Relaxed structures: amorphous SiO2/HfO2 with an oxide layer of 75% Zr and 25% Li

Each slab has the added oxide between SiO2 below and HfO2 above. Learned potentials melted, quenched and relaxed it. DFT then relaxed only its middle, for up to 12 steps.

A slab (Hf24Li2O109Si24Zr6), relaxed in r2SCAN:
165
Lattice="10.5 0 0 0 10.5 0 0 0 29" pbc="T T F"
O 3.533 9.895 5.408
O 1.272 0.677 5.497
O 3.287 2.171 5.464
O 3.229 7.18 5.757
O 9.991 2.781 5.851
Si 2.821 0.724 6.011
O 2.45 4.68 5.974
O 9.232 0.253 6.2
O 5.011 3.895 6.151
Si 0.002 1.269 6.258
O 7.404 2.807 6.307
Si 3.462 3.5 6.37
Si 3.416 8.642 6.438
Si 2.376 6.126 6.669
Si 8.826 3.444 6.779
O 0.836 6.633 6.831
O 8.62 5.064 6.877
Si 6.089 3.212 7.155
O 1.993 8.897 7.234
O 7.237 9.408 7.325
O 4.726 8.61 7.372
Si 8.752 9.887 7.499
O 3.221 0.674 7.617
O 6.768 6.92 7.571
O 9.786 8.64 7.672
O 0.48 1.343 7.817
Si 0.744 7.982 7.761
O 5.498 1.942 7.977
O 3.233 3.182 7.97
Si 7.53 5.58 7.993
Si 6.188 8.374 7.989
O 6.457 4.384 8.206
O 3.021 6.167 8.184
O 9.069 2.975 8.32
Si 3.953 1.817 8.519
O 8.807 0.345 8.819
Si 9.789 1.639 8.878
O 8.327 5.918 9.335
O 1.141 7.621 9.299
Si 2.49 6.749 9.619
O 6.304 8.576 9.579
O 3.916 1.511 10.078
O 3.669 7.606 10.35
O 10.046 1.744 10.501
O 2.054 5.619 10.687
Si 8.64 5.925 10.894
O 5.771 3.132 11.09
O 10.043 5.213 11.151
O 7.969 0.282 11.31
Zr 7.263 8.962 11.255
Si 4.452 2.237 11.427
O 5.1 5.687 11.358
O 8.7 7.509 11.358
O 7.555 5.079 11.719
Si 4.469 7.121 11.682
Si 9.236 1.148 11.825
Si 0.919 5.649 11.846
O 3.324 3.301 11.899
Si 6.066 4.508 11.918
O 5.616 8.165 12.245
O 4.674 1.15 12.594
O 0.728 7.086 12.571
O 10.176 0.188 12.785
O 8.667 2.37 12.774
O 3.41 6.968 12.914
O 1.266 4.511 12.968
Si 2.434 3.403 13.236
O 7.913 8.969 13.29
O 2.378 9.538 13.311
Zr 9.875 8.349 13.394
O 5.821 4.187 13.47
O 1.975 1.883 13.58
Si 2.958 8.161 13.917
Zr 3.988 0.292 14.269
Si 8.407 2.686 14.352
O 3.24 4.088 14.472
Zr 6.4 8.491 14.515
Hf 0.665 0.756 14.639
O 9.253 6.978 14.599
O 4.343 8.724 14.597
O 8.845 4.176 14.71
Li 2.016 5.622 14.669
O 6.018 10.491 14.84
O 9.193 1.444 15.144
O 6.96 2.421 15.103
O 6.17 6.578 15.14
O 0.002 9.329 15.138
Zr 5.074 3.507 15.16
O 2.153 7.498 15.161
O 4.139 1.788 15.608
O 2.286 10.358 15.701
O 0.814 5.198 16.018
Hf 9.366 5.586 15.97
O 1.126 2.083 16.145
Hf 7.463 0.611 16.211
O 7.469 9.005 16.208
Hf 1.261 8.605 16.596
Si 6.161 6.165 16.69
O 5.49 4.656 16.809
O 7.706 6.334 17.236
Hf 1.151 3.751 17.319
Zr 2.71 1.147 17.363
O 9.53 3.918 17.43
O 10.143 7.392 17.4
O 5.189 7.143 17.532
O 3.203 3.314 17.602
O 4.16 10.353 17.637
O 9.023 10.42 17.632
O 6.522 1.2 17.79
Hf 8.276 8.501 18.003
O 1.33 10.056 18.012
O 2.124 7.478 18.275
O 1.18 1.989 18.784
Hf 4.798 3.667 18.89
O 6.733 3.847 18.895
O 1.193 4.992 18.978
Hf 3.959 7.264 18.999
Hf 5.432 0.062 19.102
Hf 10.357 0.369 19.111
Hf 8.592 3.762 19.138
O 6.803 9.091 19.075
Hf 0.376 6.758 19.242
O 4.293 1.865 19.626
O 9.67 8.808 19.615
O 9.135 1.921 19.725
O 4.047 5.358 19.659
O 9.219 5.595 19.725
O 4.091 9.018 19.781
Li 1.483 3.444 20.047
O 0.125 0.161 21.338
O 5.373 0.17 21.324
O 0.127 3.662 21.341
O 5.374 3.668 21.325
O 0.127 7.164 21.342
O 5.375 7.169 21.321
O 2.846 0.164 21.52
O 8.099 0.174 21.531
O 2.849 3.668 21.523
O 8.101 3.67 21.53
O 2.846 7.167 21.518
O 8.103 7.172 21.53
Hf 3.966 1.917 21.806
Hf 9.217 1.92 21.825
Hf 3.965 5.419 21.805
Hf 9.218 5.42 21.826
Hf 3.965 8.917 21.803
Hf 9.217 8.923 21.824
Hf 1.385 0.163 22.918
Hf 6.625 0.172 22.913
Hf 1.386 3.664 22.92
Hf 6.627 3.671 22.913
Hf 1.385 7.165 22.92
Hf 6.627 7.172 22.91
O 0.094 1.914 23.294
O 2.536 1.914 23.337
O 5.336 1.924 23.281
O 7.777 1.924 23.348
O 0.09 5.413 23.298
O 2.533 5.418 23.338
O 5.334 5.425 23.279
O 7.774 5.422 23.342
O 0.09 8.921 23.297
O 2.534 8.912 23.338
O 5.334 8.922 23.277
O 7.774 8.923 23.343

A slab (Hf24Li2O109Si24Zr6), relaxed in r2SCAN:
165
Lattice="10.5 0 0 0 10.5 0 0 0 29" pbc="T T F"
O 6.418 1.572 5.458
O 6.151 4.342 5.484
O 4.098 6.416 5.459
O 1.29 6.825 5.503
O 8.534 3.008 5.631
O 9.166 7.465 5.604
O 7.341 9.453 5.765
O 0.769 2.7 6.03
Si 6.956 3.012 6.027
O 6.619 6.899 6.035
O 4.811 10.078 6.023
O 10.021 4.987 6.093
Si 5.498 5.743 6.091
Si 6.309 0.128 6.218
Si 10.364 6.546 6.234
Si 2.75 7.057 6.198
Si 7.791 7.989 6.318
Si 9.867 3.431 6.439
O 2.774 8.665 6.429
O 2.642 0.963 6.488
Si 3.431 10.082 6.852
Si 2.055 2.389 6.986
O 3.116 3.634 7.007
O 5.06 5.32 7.598
O 2.64 6.227 7.592
O 6.863 2.955 7.661
O 6.517 0.387 7.803
O 10.346 6.828 7.845
O 8.091 8.083 7.926
O 9.66 3.035 8.013
Si 3.524 4.917 7.951
O 1.585 2.335 8.544
O 3.594 10.123 8.458
Si 6.589 1.735 8.688
Si 9.029 7.041 8.765
O 8.13 5.674 8.939
Si 0.279 3.014 9.227
O 5.123 2.034 9.313
O 3.632 4.349 9.483
O 5.816 6.727 9.74
O 7.725 1.698 9.784
O 9.447 10.228 9.867
O 0.652 4.407 9.993
Si 3.99 9.807 9.966
Si 6.941 5.599 10.123
Si 4.757 3.364 10.198
O 9.543 7.55 10.187
O 3.48 8.236 10.237
O 6.165 4.192 10.26
O 5.572 9.342 10.251
O 10.242 2.125 10.475
Si 8.965 1.12 10.569
Si 5.04 7.806 10.606
Si 9.783 9.012 10.853
O 3.539 0.366 11.08
O 0.87 9.016 11.235
O 1.683 6.38 11.368
Si 0.82 4.993 11.512
O 4.204 2.794 11.596
O 7.511 6.028 11.569
O 8.685 8.921 12.044
O 8.737 0.958 12.134
Si 1.489 7.797 12.13
O 6.041 1.184 12.164
O 5.025 7.435 12.172
Si 4.43 1.12 12.293
O 9.954 5.267 12.335
Li 10.355 1.897 12.686
O 1.493 4.034 12.68
Zr 8.686 6.941 12.872
Li 3.18 3.363 12.977
O 2.715 8.244 13.085
O 4.87 9.899 13.141
Hf 7.203 10.339 13.053
O 0.291 7.569 13.227
Si 4.326 8.39 13.308
O 3.466 1.545 13.602
O 7.168 8.151 13.828
O 0.351 1.183 14.345
Zr 0.393 4.684 14.431
O 7.56 0.905 14.601
O 9.068 6.035 14.639
O 4.738 7.787 14.75
O 9.532 9.389 14.832
O 9.323 3.476 14.954
Zr 2.143 1.231 15.126
Si 6.315 7.997 15.216
Zr 0.628 8.391 15.207
O 1.988 9.763 15.461
Zr 9.234 0.71 15.561
O 1.403 3.337 15.567
O 1.185 6.339 15.554
O 6.542 3.558 15.698
Zr 8.097 4.702 15.868
O 6.773 6.627 16.023
O 6.485 9.373 16.007
O 2.363 1.559 17.17
O 10.031 1.718 17.237
O 10.49 8.101 17.217
O 9.961 4.884 17.306
O 4.946 1.207 17.382
O 8.655 10.099 17.354
Hf 5.903 3.014 17.504
O 4.829 4.856 17.523
Hf 0.982 6.378 17.613
Hf 1.064 3.006 17.659
O 2.109 4.722 17.665
Hf 6.413 10.226 17.84
O 5.328 8.271 17.876
O 7.385 4.528 17.984
Hf 6.132 6.416 17.991
O 7.312 1.731 18.174
O 2.579 6.876 18.726
O 7.909 6.857 18.835
Hf 3.515 1.194 18.941
Hf 9.173 8.586 18.854
O 2.567 9.962 18.888
Hf 9.049 1.099 18.963
Hf 3.549 4.731 19.077
Hf 9.003 4.998 19.101
Hf 3.745 8.454 19.126
O 2.36 2.909 19.308
O 4.946 3.107 19.427
O 10.039 3.116 19.399
O 10.36 6.513 19.442
O 7.677 9.872 19.439
O 10.324 10.084 19.542
O 5.035 10.201 19.517
O 4.944 6.408 19.61
O 3.84 1.317 21.159
O 9.09 1.317 21.161
O 3.84 4.819 21.159
O 9.09 4.818 21.161
O 3.84 8.317 21.158
O 9.09 8.315 21.16
O 1.117 1.314 21.361
O 6.369 1.316 21.357
O 1.118 4.814 21.359
O 6.369 4.815 21.355
O 1.118 8.315 21.358
O 6.368 8.317 21.355
Hf 0.005 3.063 21.647
Hf 5.257 3.067 21.642
Hf 0.005 6.563 21.646
Hf 5.256 6.566 21.641
Hf 0.007 10.062 21.646
Hf 5.257 10.067 21.643
Hf 2.593 1.314 22.746
Hf 7.842 1.315 22.746
Hf 2.593 4.813 22.746
Hf 7.843 4.815 22.746
Hf 2.594 8.312 22.745
Hf 7.841 8.315 22.745
O 3.888 3.066 23.114
O 9.138 3.067 23.12
O 3.89 6.566 23.117
O 9.139 6.566 23.12
O 3.89 10.066 23.115
O 9.139 10.064 23.118
O 1.448 3.064 23.174
O 6.697 3.067 23.169
O 1.449 6.564 23.171
O 6.698 6.566 23.168
O 1.448 10.063 23.171
O 6.697 10.066 23.168

A slab (Hf24Li2O109Si24Zr6), relaxed in r2SCAN:
165
Lattice="10.5 0 0 0 10.5 0 0 0 29" pbc="T T F"
O 2.559 4.74 5.443
O 5.259 4.156 5.512
O 4.433 6.752 5.457
O 10.474 4.151 5.78
Si 4.066 5.213 5.891
O 2.59 8.597 5.889
O 5.955 1.586 5.997
O 5.133 9.379 5.952
O 7.864 3.404 6.19
O 10.284 9.016 6.168
Si 4.122 8.143 6.296
Si 6.244 3.152 6.377
Si 1.242 4.993 6.394
O 0.971 6.608 6.426
O 7.634 10.082 6.454
Si 6.064 0.06 6.611
Si 1.165 8.214 6.597
Si 9.262 3.897 6.855
Si 8.955 9.348 7.093
O 3.843 5.244 7.49
O 9.126 5.378 7.497
O 8.441 7.936 7.667
O 5.896 3.523 7.923
O 1.379 4.453 7.946
O 4.256 7.725 7.894
O 5.434 0.229 8.111
O 9.848 2.943 8.069
O 1.408 8.662 8.13
O 6.817 6.023 8.27
Si 8.358 6.497 8.347
O 9.446 10.3 8.307
Si 3.867 6.323 8.683
Si 0.545 3.571 9.043
Si 6.134 4.733 8.984
O 2.402 6.427 9.266
Si 1.698 7.847 9.542
Si 4.952 0.425 9.616
O 4.868 5.552 9.691
O 1.484 2.564 9.831
Si 9.744 0.12 9.881
O 3.401 0.88 9.864
O 8.662 6.478 9.912
O 0.024 4.654 10.123
O 5.212 9.446 10.24
O 0.831 0.158 10.326
O 5.944 1.492 10.287
O 6.828 4 10.251
O 0.427 7.396 10.41
O 9.113 1.53 10.475
O 2.766 8.53 10.519
Si 2.023 1.276 10.666
Si 10.012 6.075 10.687
O 8.972 9.471 10.749
Si 6.161 2.824 11.157
Si 4.119 8.897 11.279
O 4.743 3.257 11.789
Si 8.815 1.886 12.044
O 9.751 5.851 12.245
O 3.709 10.133 12.193
O 2.173 1.655 12.281
O 7.29 2.421 12.267
O 4.809 7.845 12.303
Si 8.639 9.468 12.327
O 7.112 9.054 12.608
O 9.864 2.929 12.674
O 9.026 0.484 12.903
O 9.577 8.439 13.142
Zr 3.69 3.528 13.424
Si 5.846 8.471 13.417
Li 0.817 2.168 13.543
Zr 10.089 4.647 13.736
O 1.638 4.013 13.843
O 1.47 9.347 13.894
Zr 3.078 0.028 13.967
O 3.563 5.542 14.002
O 5.559 4.287 14.182
Si 0.279 8.323 14.204
O 5.123 9.732 14.204
O 0.602 6.747 14.41
O 4.09 1.815 14.539
O 8.273 4.388 14.467
O 6.165 7.318 14.494
Si 6.864 3.937 15.024
O 7.458 10.452 15.247
Zr 2.044 5.642 15.37
Hf 4.989 6.08 15.447
O 10.419 1.752 15.527
O 3.322 7.325 15.635
Zr 5.612 0.642 15.689
O 6.853 2.458 15.697
O 10.204 8.852 15.68
Zr 9.191 0.259 15.947
O 0.278 4.522 15.911
O 3.458 10.085 16.052
O 3.504 4.536 16.418
O 6.53 4.816 16.409
Hf 0.021 3.056 17.183
Hf 3.307 8.568 17.308
O 1.603 6.864 17.38
O 5.027 7.177 17.434
O 5.829 10.154 17.35
O 8.659 1.734 17.456
O 1.834 1.849 17.525
O 8.675 7.034 17.572
Hf 10.368 8.063 17.599
O 5.144 2.212 17.663
Hf 7.089 3.219 17.766
Hf 3.317 3.228 17.931
O 9.236 9.755 17.88
O 8.975 4.136 18.149
Li 6.991 8.633 18.139
O 1.412 9.37 18.11
O 1.344 4.146 18.415
O 6.655 4.758 19.009
O 3.678 9.947 18.957
Hf 1.878 0.584 19.109
Hf 5.323 0.575 19.101
Hf 8.474 5.877 19.107
Hf 8.575 0.623 19.223
O 3.702 4.763 19.167
Hf 1.871 5.898 19.176
Hf 5.2 6.184 19.154
O 7.039 2.061 19.54
O 10.468 6.922 19.52
O 0.001 1.492 19.566
O 3.442 1.926 19.646
O 3.399 7.255 19.598
O 6.983 9.997 19.574
O 6.947 7.196 19.66
O 1.724 0.744 21.279
O 5.222 0.745 21.279
O 8.725 0.745 21.28
O 1.722 5.996 21.278
O 5.223 5.996 21.278
O 8.724 5.995 21.277
O 1.723 3.27 21.471
O 5.223 3.271 21.474
O 8.721 3.271 21.471
O 1.722 8.522 21.47
O 5.223 8.522 21.473
O 8.722 8.521 21.471
Hf 3.472 2.155 21.762
Hf 6.972 2.156 21.762
Hf 10.471 2.156 21.761
Hf 3.472 7.407 21.76
Hf 6.972 7.407 21.761
Hf 10.472 7.406 21.76
Hf 1.723 4.742 22.861
Hf 5.223 4.742 22.861
Hf 8.723 4.743 22.861
Hf 1.723 9.992 22.862
Hf 5.224 9.992 22.863
Hf 8.724 9.992 22.863
O 3.473 0.786 23.237
O 6.972 0.785 23.236
O 10.473 0.786 23.236
O 3.472 6.036 23.234
O 6.974 6.035 23.234
O 10.472 6.036 23.234
O 3.473 3.595 23.287
O 6.972 3.594 23.289
O 10.472 3.595 23.284
O 3.472 8.844 23.286
O 6.973 8.844 23.288
O 10.473 8.844 23.286

A slab (Hf24Li2O109Si24Zr6), relaxed in r2SCAN:
165
Lattice="10.5 0 0 0 10.5 0 0 0 28" pbc="T T F"
O 8.712 0.802 5.025
O 0.924 1.578 5.14
O 3.571 0.845 5.192
O 3.072 6.178 5.181
O 9.361 3.34 5.268
O 2.744 3.464 5.281
O 6.132 10.405 5.424
O 8.337 8.736 5.467
Si 9.87 1.815 5.605
O 0.664 5.128 5.589
Si 2.43 1.911 5.709
O 8.807 6.131 5.677
O 4.128 8.732 5.651
Si 2.249 4.91 5.83
Si 7.721 10.218 5.769
Si 9.651 4.77 6.011
Si 4.583 10.281 5.95
Si 3.612 7.319 6.237
Si 8.448 7.494 6.507
O 4.711 6.505 7.116
O 9.931 1.533 7.209
O 7.008 7.413 7.201
O 2.352 7.602 7.247
O 2.51 1.845 7.336
O 7.852 10.403 7.381
O 2.392 4.998 7.454
O 4.439 0.126 7.553
O 9.295 4.494 7.584
O 9.434 7.773 7.785
O 7.606 2.42 7.877
O 6.715 4.896 7.965
Si 6.062 6.389 7.976
Si 8.604 1.15 8.062
Si 7.96 3.932 8.336
Si 2.115 6.365 8.286
Si 3.667 1.329 8.355
O 4.771 2.489 8.731
O 0.722 6.59 9.053
Si 10.301 7.934 9.127
O 0.733 9.276 9.286
O 3.255 6.362 9.411
O 9.239 1.389 9.542
O 6.008 6.855 9.544
O 2.912 0.432 9.562
O 8.361 3.856 9.929
Si 4.586 3.109 10.292
O 5.386 4.489 10.286
Si 1.911 9.835 10.326
Si 9.499 2.74 10.409
O 0.42 3.49 10.366
O 9.295 7.847 10.392
O 3.015 3.402 10.518
Si 5.633 5.985 10.857
Si 2.892 6.807 10.924
O 2.554 8.391 10.886
Si 1.702 4.006 11.27
O 1.846 5.652 11.436
O 8.881 10.258 11.401
O 5.225 2.19 11.485
O 1.346 0.029 11.663
O 4.328 6.569 11.664
Si 9.064 8.681 11.762
O 9.006 2.391 11.917
Li 7.623 4.184 11.857
O 6.644 5.787 12.082
Si 8.668 0.894 12.538
O 1.501 3.394 12.715
O 7.834 8.3 12.712
O 10.298 8.493 12.812
O 7.064 0.86 12.882
Si 5.904 2.046 12.995
Li 6.441 9.36 13.329
O 6.687 3.413 13.4
Zr 0.947 10.073 13.62
O 9.614 0.614 13.796
Zr 5.523 5.331 13.832
O 3.989 4.127 13.925
O 4.899 1.403 14.083
O 2.875 9.573 14.074
O 8.816 6.095 14.296
O 4.352 6.865 14.47
Zr 2.139 3.601 14.57
Zr 8.874 8.014 14.611
O 1.899 1.483 14.838
O 6.83 8.652 15.018
O 0.228 4.234 15.077
Zr 3.583 0.386 15.227
O 0.344 8.819 15.203
Zr 8.679 4.398 15.305
O 6.599 5.22 15.507
O 2.325 5.529 15.637
Si 3.474 6.669 15.784
O 2.795 7.886 16.608
O 8.658 8.108 16.717
O 4.957 0.053 16.865
O 2.273 3.235 16.869
O 7.54 3.18 16.901
O 9.078 5.325 16.927
Hf 6.614 8.605 16.929
O 4.594 6.358 16.989
O 2.364 10.473 16.985
Hf 0.819 4.932 17.114
O 10.304 0.042 17.195
O 10.25 3.094 17.215
Hf 0.909 8.756 17.174
O 5.021 3.287 17.33
Hf 1.101 1.61 17.494
O 0.413 6.873 17.461
Hf 6.305 1.616 17.623
Hf 6.241 5.043 17.558
O 7.395 10.303 17.561
O 6.964 6.978 18.028
O 2.409 5.236 18.504
Hf 8.998 6.724 18.494
Hf 3.524 3.499 18.638
Hf 3.657 10.305 18.649
Hf 9.023 0.012 18.725
Hf 8.872 3.403 18.68
Hf 3.5 7.017 18.695
O 2.521 1.657 18.913
O 4.929 8.619 18.935
O 2.305 8.694 18.917
O 7.748 1.711 19.022
O 7.63 4.908 19.017
O 10.256 5.018 19.122
O 9.902 8.642 19.059
O 5.04 1.43 19.153
O 10.313 1.581 19.188
O 4.874 5.12 19.168
O 3.804 3.333 20.783
O 9.058 3.352 20.782
O 3.809 6.823 20.788
O 9.061 6.851 20.781
O 3.803 10.346 20.792
O 9.056 10.34 20.79
O 1.081 3.345 20.984
O 6.333 3.342 20.97
O 1.088 6.846 20.981
O 6.334 6.839 20.972
O 1.082 10.342 20.996
O 6.328 10.344 20.986
Hf 5.212 1.594 21.272
Hf 10.469 1.595 21.275
Hf 5.213 5.089 21.266
Hf 10.468 5.097 21.268
Hf 5.22 8.588 21.27
Hf 10.469 8.592 21.279
Hf 2.553 3.341 22.371
Hf 7.797 3.347 22.363
Hf 2.552 6.837 22.373
Hf 7.802 6.842 22.363
Hf 2.553 10.341 22.38
Hf 7.8 10.344 22.37
O 3.843 1.594 22.748
O 9.088 1.601 22.736
O 3.842 5.08 22.742
O 9.089 5.101 22.733
O 3.844 8.584 22.736
O 9.092 8.593 22.746
O 1.402 1.595 22.805
O 6.65 1.6 22.795
O 1.399 5.095 22.8
O 6.647 5.093 22.792
O 1.404 8.587 22.81
O 6.653 8.59 22.794

A slab (Hf24Li2O109Si24Zr6), relaxed in r2SCAN:
165
Lattice="10.5 0 0 0 10.5 0 0 0 29" pbc="T T F"
O 4.519 5.859 5.329
O 4.384 8.617 5.43
O 6.736 7.377 5.468
O 4.951 3.143 5.663
O 8.844 5.83 5.806
O 5.227 0.574 5.865
Si 5.155 7.275 5.851
O 8.979 3.137 6.005
O 2.621 10.382 6.117
O 0.638 4.596 6.262
Si 4.517 4.554 6.319
Si 4.161 9.939 6.337
Si 8.043 7.101 6.402
O 8.569 0.456 6.511
Si 9.541 4.578 6.521
O 9.036 8.365 6.464
O 1.422 2.11 6.572
Si 5.426 1.963 6.68
Si 8.461 1.982 7.027
O 3.075 4.313 7.013
Si 1.624 3.633 7.127
Si 1.598 0.597 7.153
O 6.899 2.22 7.246
Si 9.264 9.726 7.301
O 0.322 10.137 7.346
O 5.689 4.797 7.426
O 5.017 7.252 7.478
O 7.51 6.721 7.9
O 4.508 1.939 8.034
O 4.37 9.854 7.976
O 9.303 4.631 8.155
Si 6.006 6.187 8.199
O 9.339 2.092 8.408
O 2.257 0.732 8.631
O 1.1 3.578 8.68
Si 3.866 0.668 8.818
O 8.564 9.489 8.768
Si 10.008 3.449 9.04
O 5.845 5.983 9.75
O 4.29 0.654 10.338
Si 8.194 9.432 10.363
O 6.849 10.335 10.506
O 9.734 3.689 10.598
Si 5.017 5.52 11.036
O 3.565 6.223 11.117
O 7.891 7.987 11.061
Si 5.465 0.085 11.303
O 5.081 3.953 11.3
O 9.405 10.034 11.319
Si 9.637 4.558 11.937
O 0.092 5.885 11.924
O 4.86 9.23 11.926
O 5.707 6.358 12.275
O 5.662 1.268 12.379
O 8.149 4.964 12.424
Zr 3.89 7.644 12.501
O 1.893 7.898 12.506
Zr 7.597 6.984 12.766
Zr 4.758 2.9 12.934
O 2.791 3.307 12.907
Si 9.732 9.748 12.886
Si 0.654 7.019 12.97
O 9.864 8.078 13.114
O 10.087 3.636 13.203
O 0.608 10.484 13.318
O 8.44 10.173 13.776
O 5.999 4.147 14.111
O 6.509 7.947 14.063
Zr 1.418 3.764 14.182
O 1.175 6.117 14.284
O 3.17 0.282 14.367
O 3.838 7.165 14.504
Si 1.551 0.393 14.59
Zr 8.426 3.953 14.719
O 8.555 6.106 14.712
O 5.929 0.221 14.783
O 7.933 2.023 14.821
Si 7.54 0.45 14.906
O 1.359 1.964 14.961
O 4.469 2.27 15.158
Si 4.459 0.521 15.451
O 2.974 4.454 15.498
Hf 5.477 7.782 15.709
O 10.177 3.95 15.784
Zr 5.14 4.11 15.867
Hf 2.508 6.392 15.88
O 1.104 10.065 15.876
O 10.136 7.864 15.998
O 4.255 9.349 16.01
Si 8.863 6.884 16.128
Li 2.735 2.279 16.3
O 7.795 10.285 16.359
O 7.168 4.366 16.456
O 7.393 7.533 16.547
O 4.678 6.097 16.654
O 4.244 0.889 17.159
O 9.266 5.859 17.373
O 2.204 7.897 17.444
O 1.672 5.456 17.513
Hf 0.279 9.208 17.462
O 1.77 2.827 17.778
O 5.574 3.278 17.815
Hf 0.133 4.104 17.791
O 5.455 8.392 17.922
Hf 7.364 9.256 17.99
Hf 3.581 9.472 18.042
O 8.667 3.242 18.054
Si 7.125 3.955 18.142
O 9.051 8.341 18.215
O 9.665 0.265 18.266
Li 3.204 4.094 18.433
O 1.741 10.281 18.454
O 7.019 5.423 18.918
O 6.963 0.442 19.058
Hf 5.273 1.667 19.184
Hf 1.918 6.635 19.229
Hf 5.327 6.74 19.241
Hf 2 1.553 19.306
Hf 8.778 1.608 19.29
O 3.715 5.6 19.326
Hf 9.007 6.671 19.272
O 0.109 5.357 19.486
O 3.887 0.284 19.563
O 0.133 2.53 19.715
O 3.613 2.795 19.75
O 7.018 2.916 19.723
O 0.345 7.945 19.654
O 3.611 8.077 19.681
O 7.148 7.896 19.751
O 1.903 1.597 21.386
O 5.395 1.595 21.388
O 8.89 1.595 21.388
O 5.392 6.849 21.366
O 1.899 6.853 21.361
O 8.891 6.85 21.362
O 1.899 4.124 21.571
O 5.395 4.122 21.582
O 8.895 4.121 21.577
O 1.901 9.38 21.56
O 5.404 9.378 21.563
O 8.899 9.379 21.561
Hf 0.15 8.264 21.84
Hf 3.651 8.261 21.841
Hf 7.15 8.26 21.844
Hf 0.148 3.009 21.869
Hf 3.646 3.006 21.874
Hf 7.144 3.007 21.875
Hf 1.902 0.34 22.964
Hf 5.402 0.339 22.967
Hf 8.9 0.339 22.965
Hf 1.898 5.602 22.95
Hf 5.395 5.602 22.957
Hf 8.896 5.601 22.953
O 0.149 1.635 23.339
O 3.648 1.634 23.348
O 7.144 1.636 23.349
O 0.146 6.894 23.312
O 3.644 6.893 23.319
O 7.144 6.894 23.32
O 0.149 4.454 23.387
O 3.643 4.451 23.394
O 7.147 4.454 23.392
O 0.151 9.691 23.378
O 3.653 9.69 23.378
O 7.154 9.691 23.383
